Relaxed point defects in SnNbO4 (Cm)

Each is one defect in a periodic cell, named by the atoms that it adds and removes. Nearby atoms may have rearranged, and its site needn't be the most stable one. Unless it was free, the lattice is the bulk crystal's, which may come from another functional.

Sb in place of one Sn atom (Nb12O48SbSn11, charge -1), loosely relaxed in r2SCAN:
72
Lattice="6.3296 -5.7474 6.2455 6.3296 5.7474 6.2455 -6.8898 -5.7474 6.2954" pbc="T T T"
Sn 0.125 -0.083 0.168
O 1.11 -1.94 2.913
Nb 1.743 -0.018 3.012
Sn -1.08 -1.965 3.199
O 3.508 0.483 3.805
O 1.608 -3.695 5.107
O 1.693 -0.285 5.052
O -1.044 -2.237 5.251
O -3.55 -3.733 5.695
O 3.883 -1.963 5.695
Nb 3.57 -3.882 6.026
Nb 3.526 -0.034 5.991
Sn -0.232 -0.047 6.062
O 3.715 1.915 6.051
Sn -0.164 -3.838 6.42
O -2.018 -4.906 7.383
O 4.877 -4.096 7.534
O 4.803 -0.155 7.509
O -1.893 -2.111 7.579
O 2.2 -0.098 7.565
O 4.721 4.137 7.574
O -4.166 -6.05 7.727
O 2.418 -3.641 7.652
O 0.976 -5.742 9.082
O 7.435 -3.876 9.129
O 0.835 -1.97 9.213
O 5.911 1.892 9.211
Sb -1.562 -5.709 9.297
Nb 1.494 -3.852 9.316
Nb 8.069 -1.944 9.346
Nb 1.481 -0.046 9.331
O 7.525 -0.012 9.327
Nb 1.463 -7.628 9.446
O 5.903 -1.915 9.443
Sn 5.265 0 9.416
Nb 8.096 1.919 9.361
Sn 5.254 -3.843 9.451
Sn -1.381 -1.93 9.484
O -0.739 -3.858 9.715
O 5.851 -5.788 9.851
O -0.531 -7.886 10.026
O 3.311 0.005 10.021
O 9.939 1.914 10.006
O 3.312 -7.68 10.062
O 3.335 -3.798 10.09
O 9.88 -1.976 10.079
O 1.431 -7.114 11.422
O 1.396 -3.852 11.358
O 7.869 -2.131 11.394
O 1.282 -0.153 11.387
O -1.346 -10.08 11.518
O -1.314 -5.705 11.454
O 5.423 -3.694 11.509
O -1.317 -1.72 11.529
O 5.324 0.209 11.456
O 3.66 -5.698 12.147
O 3.516 -1.844 12.148
O 9.55 -0.012 12.073
Nb 3.23 0.103 12.213
Nb 3.217 -7.671 12.297
Sn -0.517 -7.577 12.301
Nb 3.273 -3.795 12.329
Nb 9.766 -1.908 12.335
Sn -0.498 -3.852 12.381
Sn 6.105 -1.943 12.581
O 1.887 -7.603 13.909
O 1.941 -3.881 13.867
O 4.568 -3.644 13.853
O 8.486 -2.025 13.895
O 5.64 -5.808 15.447
O 7.291 -3.908 15.485
Sn 5.021 -3.931 15.756

Sb in place of one Sn atom (Nb12O48SbSn11, atomic moments summing to 0.8 μB), loosely relaxed in r2SCAN:
72
Lattice="6.3296 -5.7474 6.2455 6.3296 5.7474 6.2455 -6.8898 -5.7474 6.2954" pbc="T T T"
Sn 0.138 -0.091 0.149
O 1.139 -1.903 2.888
Nb 1.752 0.02 3.005
Sn -1.075 -1.929 3.171
O 3.512 0.483 3.81
O 1.675 -0.23 5.04
O 1.526 -3.695 5.118
O -1.015 -2.205 5.229
O -3.434 -3.739 5.671
O 3.817 -1.969 5.732
Nb 3.519 -0.037 5.971
Nb 3.495 -3.893 6.058
Sn -0.209 -0.037 6.088
O 3.739 1.922 6.051
Sn -0.223 -3.835 6.285
O -1.829 -4.914 7.35
O 4.811 -0.129 7.485
O 4.712 -4.049 7.579
O 2.172 -3.747 7.618
O -1.808 -2.157 7.553
O 2.189 -0.095 7.562
O 4.717 4.167 7.553
O -4.1 -5.936 7.71
O 0.916 -5.77 9.131
O 7.424 -3.852 9.096
O 5.911 1.924 9.199
Sb -1.541 -5.752 9.299
O 0.844 -1.99 9.259
Nb 8.075 -1.926 9.338
Nb 1.492 -0.063 9.329
O 7.521 0 9.292
Nb 8.09 1.939 9.322
Nb 1.472 -7.663 9.449
Nb 1.472 -3.889 9.41
Sn 5.268 0.015 9.382
Sn 5.257 -3.824 9.463
Sn -1.369 -1.946 9.479
O 5.904 -1.902 9.46
O -0.722 -3.881 9.716
O 5.861 -5.763 9.817
O -0.543 -7.909 10.04
O 3.32 -0.062 10.022
O 9.895 1.926 10.046
O 3.324 -7.631 10.063
O 3.33 -3.784 10.093
O 9.893 -1.967 10.072
O 1.427 -7.181 11.441
O -1.318 -5.736 11.448
O 1.408 -3.896 11.423
O 7.883 -2.151 11.373
O 1.303 -0.127 11.406
O 5.343 0.258 11.409
O 5.421 -3.707 11.524
O -1.308 -1.724 11.527
O -1.381 -10.086 11.55
O 9.516 -0.015 12.053
O 3.663 -5.698 12.167
O 3.543 -1.836 12.162
Nb 3.246 0.094 12.205
Nb 3.227 -7.662 12.301
Sn -0.524 -7.612 12.308
Nb 3.303 -3.796 12.337
Nb 9.777 -1.906 12.313
Sn -0.542 -3.878 12.406
Sn 6.136 -1.954 12.58
O 1.947 -7.606 13.913
O 1.969 -3.86 13.886
O 4.577 -3.647 13.876
O 8.476 -2.025 13.893
O 5.647 -5.814 15.462
O 7.313 -3.918 15.515
Sn 4.993 -3.95 15.788

Mn in place of one Nb atom (MnNb11O48Sn12, charge +2, atomic moments summing to 3.8 μB), loosely relaxed in r2SCAN:
72
Lattice="6.3296 -5.7474 6.2455 6.3296 5.7474 6.2455 -6.8898 -5.7474 6.2954" pbc="T T T"
O 1.209 -1.89 3.116
Sn -1.01 -1.925 3.174
Mn 1.596 -0.003 3.361
O 3.405 -0.002 3.892
O 1.637 -3.793 5.154
O -0.941 -2.082 5.248
O 1.474 -0.001 5.268
O -3.053 -3.88 5.918
Nb 3.516 -3.86 5.967
O 3.795 -1.948 5.969
Nb 3.463 -0.001 6.039
O 3.796 1.943 5.971
Sn -0.152 -3.917 6.273
Sn 6.25 -5.75 6.385
O 5.068 -4.336 7.487
O -1.819 -1.689 7.502
O 5.069 4.33 7.487
O -5.152 -5.751 7.571
O 2.413 -3.88 7.636
O 2.194 -0.002 7.64
O 4.791 -0.005 7.554
O -2.317 -5.749 7.702
O 0.774 -5.749 9.083
O 7.625 -0.003 9.246
Nb 1.49 -7.632 9.312
Nb 1.49 -3.865 9.311
O 0.914 -1.967 9.261
Nb 8.11 -1.96 9.319
O 5.938 -1.909 9.304
O 5.938 1.903 9.304
Nb 8.111 1.954 9.319
O 7.539 -3.864 9.36
Sn 5.319 -3.828 9.419
Sn -1.338 -1.884 9.423
Nb 1.485 -0.002 9.355
Sn -1.496 -5.749 9.495
Sn 5.217 -0.003 9.488
O -0.769 -7.676 9.63
O -0.769 -3.822 9.633
O 5.919 -5.75 9.817
O 3.345 -7.801 10.024
O 3.345 -3.698 10.023
O 9.942 -2.042 10.008
O 9.942 2.035 10.008
O 3.232 -0.002 10.211
O 1.397 -7.378 11.331
O 1.396 -4.119 11.331
O 7.966 -1.959 11.4
O 1.038 -0.001 11.415
O -1.286 -9.859 11.49
O -1.325 -5.749 11.518
O 5.389 -3.67 11.493
O -1.285 -1.64 11.489
O 5.63 -0.003 11.463
O 3.735 -5.749 11.849
O 9.822 -0.002 11.924
Sn 5.807 -5.75 12.243
O 3.277 -1.871 12.164
Nb 9.845 -1.89 12.213
Nb 3.204 -7.713 12.253
Nb 3.205 -3.786 12.253
Sn -0.516 -7.617 12.442
Sn -0.514 -3.878 12.438
Sn 6.178 -1.835 12.519
Nb 2.761 -0.002 12.51
O 4.512 -4.062 13.748
O 1.901 -7.703 13.823
O 1.904 -3.797 13.823
O 8.742 -1.872 13.882
O 5.714 -5.749 15.501
O 7.244 -3.783 15.509
Sn 4.992 -3.866 15.669

Mn in place of one Nb atom (MnNb11O48Sn12, atomic moments summing to 3.9 μB), loosely relaxed in r2SCAN:
72
Lattice="6.3296 -5.7474 6.2455 6.3296 5.7474 6.2455 -6.8898 -5.7474 6.2954" pbc="T T T"
O 1.141 -1.969 3.018
Sn -0.999 -1.9 3.188
Mn 1.79 -0.002 3.287
O 3.645 -0.004 3.88
O 1.706 -0.001 5.141
O 1.613 -3.759 5.168
O -1.006 -2.222 5.257
O -3.273 -3.875 5.884
O 3.851 -1.959 5.942
O 3.852 1.954 5.941
Nb 3.512 -3.855 5.964
Sn -0.264 -0.002 6.015
Nb 3.598 -0.001 5.983
Sn -0.154 -3.924 6.311
Sn 6.272 -5.749 6.391
O 5.088 -4.363 7.491
O 4.815 -0.004 7.549
O 5.09 4.357 7.491
O -5.113 -5.75 7.561
O 2.46 -3.782 7.647
O -1.896 -2.099 7.562
O 2.239 -0.002 7.613
O -2.266 -5.75 7.664
O 0.816 -5.749 9.054
O 0.893 -1.952 9.233
Nb 1.496 -7.651 9.309
Nb 1.497 -3.847 9.31
O 7.47 -3.784 9.262
O 5.863 -1.905 9.291
Nb 8.063 -1.941 9.307
Nb 1.472 -0.002 9.3
O 7.49 -0.003 9.328
O 5.863 1.899 9.293
Nb 8.063 1.936 9.307
Sn 5.331 -3.853 9.433
Sn -1.361 -1.892 9.441
Sn -1.378 -5.749 9.465
Sn 5.205 -0.003 9.494
O -0.731 -7.684 9.682
O -0.731 -3.814 9.682
O 3.353 -7.689 10.027
O 5.813 -5.75 9.996
O 3.353 -3.809 10.027
O 9.911 -2.001 10.017
O 9.911 1.996 10.017
O 3.205 -0.002 10.17
O 1.397 -7.447 11.301
O 1.396 -4.049 11.302
O 7.942 -1.993 11.413
O 1.003 -0.001 11.375
O -1.32 -9.908 11.48
O -1.161 -5.749 11.546
O 5.325 -3.531 11.503
O -1.318 -1.593 11.48
O 5.508 -0.004 11.505
O 9.727 -0.003 11.995
O 3.594 -5.749 12.113
O 3.056 -1.876 12.129
Nb 9.84 -1.895 12.209
Nb 3.266 -7.699 12.261
Nb 3.267 -3.799 12.262
Sn -0.43 -7.636 12.441
Sn -0.431 -3.86 12.44
Nb 2.776 -0.002 12.478
Sn 6.176 -1.829 12.557
O 1.853 -7.551 13.832
O 1.854 -3.951 13.833
O 4.435 -3.65 13.807
O 8.789 -1.972 13.892
O 5.634 -5.749 15.402
O 7.223 -3.799 15.479
Sn 4.969 -3.858 15.687

Mn in place of one Nb atom (MnNb11O48Sn12, charge -2, atomic moments summing to 3.9 μB), loosely relaxed in r2SCAN:
72
Lattice="6.3296 -5.7474 6.2455 6.3296 5.7474 6.2455 -6.8898 -5.7474 6.2954" pbc="T T T"
Sn 0.014 -0.004 0.104
O 1.141 -2.027 2.939
Sn -1.027 -1.904 3.198
Mn 1.774 0.001 3.269
O 3.572 -0.004 3.826
O 1.607 -3.937 5.122
O 1.577 0.003 5.12
O -0.953 -1.992 5.235
O -2.951 -3.861 5.846
O 3.62 -1.937 5.86
O 3.628 1.932 5.86
Nb 3.512 -3.844 6.007
Nb 3.478 -0.002 5.977
Sn -0.265 -3.911 6.239
O 4.77 -3.885 7.537
O 4.706 -0.002 7.525
O 4.769 3.887 7.538
O -1.91 -5.748 7.595
O 2.219 -3.87 7.602
O -1.839 -1.916 7.569
O 2.156 -0.005 7.592
O -4.587 -5.748 7.671
O 7.435 -0.001 9.143
O 0.886 -5.75 9.229
O 7.468 -3.72 9.182
O 0.878 -1.933 9.233
Nb 1.49 -7.66 9.348
Nb 1.489 -3.839 9.347
Nb 8.047 -1.918 9.339
Nb 1.471 -0.003 9.347
Nb 8.047 1.917 9.338
Sn 5.302 -3.847 9.443
Sn 5.191 -0.001 9.445
O -0.706 -7.654 9.499
Sn -1.396 -5.751 9.49
O 5.948 -5.749 9.538
O -0.708 -3.846 9.507
Sn -1.36 -1.928 9.481
O 5.838 -1.898 9.469
O 5.84 1.896 9.459
O 3.307 -7.692 10.041
O 3.307 -3.807 10.041
O 9.912 -1.963 10.03
O 9.913 1.956 10.03
O 3.252 -0.001 10.057
O 1.323 -7.627 11.393
O 1.324 -3.873 11.392
O 7.937 -1.812 11.368
O 1.223 -0.008 11.388
O 5.488 0.002 11.449
O -1.241 -9.522 11.517
O -1.251 -5.756 11.524
O 5.376 -3.764 11.48
O -1.241 -1.975 11.517
O 3.552 -5.749 11.986
O 10.119 -0.003 11.994
O 3.384 -1.89 12.091
Nb 3.218 -7.674 12.323
Nb 3.218 -3.825 12.321
Nb 9.841 -1.908 12.253
Sn 6.039 -5.748 12.451
Sn 6.061 -1.838 12.481
Nb 2.976 -0.001 12.51
Sn -0.488 -7.66 12.561
Sn -0.49 -3.843 12.557
O 4.489 -3.835 13.815
O 8.547 -1.891 13.847
O 1.948 -7.577 13.856
O 1.945 -3.92 13.855
O 7.209 -3.821 15.481
O 5.599 -5.75 15.716
Sn 4.97 -3.825 15.726

Mn in place of one Nb atom (MnNb11O48Sn12, charge -1, atomic moments summing to 4.8 μB), loosely relaxed in r2SCAN:
72
Lattice="6.3296 -5.7474 6.2455 6.3296 5.7474 6.2455 -6.8898 -5.7474 6.2954" pbc="T T T"
O 1.124 -1.994 2.98
Sn -0.996 -1.89 3.191
Mn 1.791 0 3.211
O 3.697 -0.01 3.925
O 1.614 -3.754 5.177
O -1.008 -2.234 5.263
O 1.761 0.012 5.282
O -3.31 -3.864 5.893
Nb 3.501 -3.853 5.98
O 3.916 -1.971 5.965
Sn -0.198 0.001 6.034
Nb 3.596 -0.001 5.967
O 3.92 1.966 5.963
Sn 6.248 -5.75 6.337
Sn -0.159 -3.932 6.313
O -5.157 -5.749 7.428
O 5.075 -4.372 7.494
O 4.906 -0.001 7.536
O 5.078 4.365 7.494
O 2.452 -3.793 7.645
O -1.9 -2.117 7.56
O -2.301 -5.748 7.66
O 2.332 -0.009 7.672
O 0.831 -5.75 9.052
O 7.452 -3.757 9.222
O 0.879 -1.954 9.195
Nb 1.485 -7.653 9.325
Nb 1.485 -3.846 9.326
O 5.846 -1.903 9.317
Nb 8.06 -1.934 9.3
Nb 1.455 -0.003 9.295
O 5.848 1.899 9.318
Nb 8.06 1.93 9.3
Sn 5.333 -3.861 9.436
Sn -1.375 -1.901 9.441
O 7.492 -0.002 9.352
Sn -1.373 -5.751 9.46
Sn 5.186 -0.002 9.494
O -0.723 -7.683 9.644
O -0.725 -3.818 9.643
O 3.353 -7.693 10.026
O 3.353 -3.805 10.028
O 9.906 -2.038 10.02
O 9.907 2.031 10.021
O 5.768 -5.749 10.06
O 3.201 -0.001 10.194
O 1.384 -7.477 11.295
O 1.383 -4.021 11.296
O 0.982 -0.002 11.292
O 7.944 -1.997 11.422
O -1.308 -9.881 11.478
O -1.078 -5.749 11.543
O 5.323 -3.519 11.509
O -1.307 -1.621 11.478
O 5.52 -0.004 11.503
O 9.786 -0.003 11.938
O 3.527 -5.748 12.134
O 3.019 -1.887 12.139
Nb 9.83 -1.898 12.224
Nb 3.273 -7.697 12.256
Nb 3.272 -3.802 12.257
Sn -0.458 -7.606 12.497
Sn -0.46 -3.892 12.498
Nb 2.745 -0.002 12.45
Sn 6.172 -1.82 12.559
O 1.863 -7.522 13.84
O 1.863 -3.976 13.84
O 4.431 -3.633 13.806
O 8.783 -1.962 13.889
O 5.594 -5.75 15.41
O 7.21 -3.8 15.438
Sn 4.955 -3.852 15.687

Mn in place of one Nb atom (MnNb11O48Sn12, charge +1, atomic moments summing to 4.7 μB), loosely relaxed in r2SCAN:
72
Lattice="6.3296 -5.7474 6.2455 6.3296 5.7474 6.2455 -6.8898 -5.7474 6.2954" pbc="T T T"
O 1.128 -1.988 2.977
Sn -1.023 -1.921 3.159
Mn 1.773 -0.001 3.268
O 3.596 -0.002 3.925
O 1.61 -3.771 5.153
O 1.599 -0.001 5.158
O -0.903 -2.084 5.259
O -3.087 -3.878 5.851
Nb 3.522 -3.862 5.958
O 3.811 -1.957 5.965
Nb 3.541 -0.001 6.024
O 3.814 1.952 5.967
Sn -0.168 -3.907 6.301
Sn 6.286 -5.749 6.396
O 5.065 -4.359 7.476
O 5.066 4.355 7.476
O -5.086 -5.749 7.551
O 2.434 -3.814 7.646
O -1.879 -2.02 7.561
O 2.173 -0.002 7.598
O 4.772 -0.004 7.566
O -2.292 -5.751 7.698
O 0.809 -5.749 9.071
O 7.457 -3.764 9.222
Nb 1.507 -7.643 9.317
Nb 1.507 -3.855 9.316
O 0.898 -1.961 9.263
O 5.849 -1.897 9.348
Nb 8.056 -1.942 9.338
Nb 1.46 -0.002 9.306
O 7.487 -0.003 9.283
O 5.849 1.892 9.347
Nb 8.056 1.937 9.337
Sn 5.306 -3.832 9.405
Sn -1.35 -1.894 9.45
Sn -1.41 -5.749 9.5
Sn 5.188 -0.002 9.508
O -0.735 -7.679 9.692
O -0.735 -3.819 9.693
O 5.811 -5.75 9.889
O 3.352 -7.725 10.045
O 3.352 -3.775 10.044
O 9.917 -2.016 10.02
O 9.917 2.01 10.019
O 3.2 -0.003 10.16
O 1.401 -7.401 11.333
O 1.401 -4.094 11.333
O 7.94 -1.981 11.399
O 1.039 -0.002 11.396
O -1.312 -9.917 11.481
O 5.425 -3.669 11.504
O -1.311 -1.584 11.482
O 5.51 -0.003 11.514
O -1.191 -5.75 11.568
O 3.769 -5.749 12.033
Sn 5.943 -5.75 12.042
O 9.714 -0.003 11.979
O 3.244 -1.874 12.096
Nb 9.85 -1.888 12.204
Nb 3.216 -7.703 12.32
Nb 3.217 -3.796 12.32
Sn -0.445 -7.618 12.448
Sn -0.445 -3.878 12.446
Sn 6.162 -1.845 12.547
Nb 2.818 -0.002 12.468
O 1.87 -7.561 13.825
O 1.872 -3.94 13.825
O 4.452 -3.731 13.807
O 8.764 -1.939 13.893
O 5.652 -5.749 15.382
O 7.228 -3.791 15.511
Sn 4.981 -3.857 15.695

Mn in place of one Nb atom (MnNb11O48Sn12, charge +3, atomic moments summing to 4.7 μB), loosely relaxed in r2SCAN:
72
Lattice="6.3296 -5.7474 6.2455 6.3296 5.7474 6.2455 -6.8898 -5.7474 6.2954" pbc="T T T"
O 1.117 -1.862 2.971
Nb 1.63 0.069 3.012
Sn -1.161 -1.89 3.207
O 3.354 0.025 3.925
O 1.656 -3.614 5.15
O -0.957 -1.886 5.208
O 1.084 0.107 5.228
O 3.863 -1.781 5.847
Mn 2.84 -0.143 5.871
Nb 3.518 -3.82 5.965
O -2.93 -3.73 6.038
O 3.783 1.733 6.06
Sn 5.93 -1.816 6.161
Sn -0.201 -3.7 6.289
O 5.033 -3.296 7.502
O -1.668 -1.468 7.522
O 5.78 -0.278 7.509
O -1.967 -5.807 7.576
O -4.489 -5.643 7.648
O 2.373 -3.907 7.625
O 2.093 -0.176 7.577
O 4.768 3.831 7.553
O 0.935 -5.796 9.182
O 7.421 -3.734 9.233
O 0.842 -1.974 9.24
O -0.779 -7.696 9.311
Nb 1.419 -7.707 9.295
O 5.769 -5.692 9.27
Nb 1.437 -3.911 9.267
Nb 8.095 2.003 9.348
O -0.782 -3.914 9.369
Sn 5.208 -3.75 9.419
Nb 1.513 -0.064 9.359
O 5.921 1.954 9.357
Sn -1.546 -5.803 9.466
Sn -1.318 -1.959 9.452
Nb 8.102 -1.876 9.507
Sn 5.367 0.025 9.458
O 7.629 0.053 9.495
O 5.908 -1.872 9.927
O 3.389 0.036 9.945
O 9.938 1.966 9.992
O 3.155 -7.781 10.14
O 3.231 -3.729 10.051
O 9.974 -2.018 10.07
O -0.96 -5.808 11.347
O 1.258 -3.957 11.397
O 1.478 -0.118 11.396
O -1.263 -9.387 11.493
O 5.217 -3.965 11.472
O -1.212 -2.224 11.539
O 8.054 -2.01 11.474
O 5.321 0.222 11.526
O 1.047 -7.683 11.599
O 3.454 -5.801 11.921
O 10.181 0.075 12.112
Nb 3.095 -3.802 12.227
O 3.5 -1.961 12.154
Nb 3.273 0.072 12.246
Nb 2.886 -7.636 12.346
Nb 9.922 -2.171 12.292
Sn 5.575 -5.786 12.429
Sn -0.629 -4.114 12.447
Sn 6.052 -1.922 12.377
Sn -0.556 -0.075 12.36
O 4.634 -4.354 13.755
O 1.91 -3.797 13.858
O 8.516 -2.037 13.891
O 1.886 -7.555 13.984
O 7.173 -3.924 15.492
Sn 4.997 -3.9 15.679
O 5.627 -5.804 16.125
